Relaxed surfaces of TiKHf2N4 (R-3m)

Miller indices refer to the conventional cell with roughly a = 3.2 Å, c = 34.1 Å. A slab's termination, or an adsorbate's site, needn't be the most stable one. Unless it was free, the lattice is the bulk crystal's, which may come from another functional.

A (01-18) slab (10 Hf, 5 K, 20 N and 5 Ti atoms), relaxed in r2SCAN:
40
Lattice="3.1874 0 0 0 13.6695 0 0 0 25.6063" pbc="T T F"
K 1.594 5.422 7.588
N 0 2.95 7.718
Hf 1.594 1.753 8.032
N 0 13.538 8.244
N 0 7.792 8.417
N 0 10.742 8.439
Hf 1.594 9.147 8.49
Ti 1.594 12.183 8.518
N 1.594 1.642 10.118
K 0 3.939 10.307
Hf 0 0.339 10.432
Hf 0 7.457 10.543
N 1.594 12.25 10.465
N 1.594 9.188 10.587
Ti 0 10.678 10.649
N 1.594 6.145 10.744
N 0 0.111 12.518
K 1.594 2.375 12.803
N 0 7.672 12.834
Ti 1.594 9.21 12.803
N 0 10.748 12.772
Hf 1.594 12.441 12.751
Hf 1.594 5.979 12.855
N 0 4.64 13.088
N 1.594 12.275 14.862
Ti 0 7.742 14.957
N 1.594 9.232 15.019
N 1.594 6.17 15.141
Hf 0 10.963 15.063
Hf 0 4.412 15.175
K 0 0.811 15.299
N 1.594 3.108 15.488
Ti 1.594 6.237 17.088
Hf 1.594 9.273 17.116
N 0 7.678 17.167
N 0 10.629 17.189
N 0 4.882 17.362
Hf 1.594 2.998 17.575
N 0 1.8 17.888
K 1.594 12.998 18.019

A (0001) slab (4 Hf, 2 K, 8 N and 2 Ti atoms), relaxed in r2SCAN:
16
Lattice="3.1874 0 0 0 5.5208 0 0 0 27.0783" pbc="T T F"
K 0 5.457 7.914
N 1.594 0.896 9.905
N 0 3.707 9.954
Hf 0 1.855 10.841
Hf 1.594 4.594 10.921
N 1.594 2.751 12.348
N 0 0.008 12.369
Ti 1.594 0.92 13.539
Ti 0 3.681 13.539
N 0 1.832 14.71
N 1.594 4.61 14.731
Hf 1.594 2.767 16.157
Hf 0 5.506 16.238
N 0 3.654 17.125
N 1.594 0.944 17.173
K 0 1.904 19.164
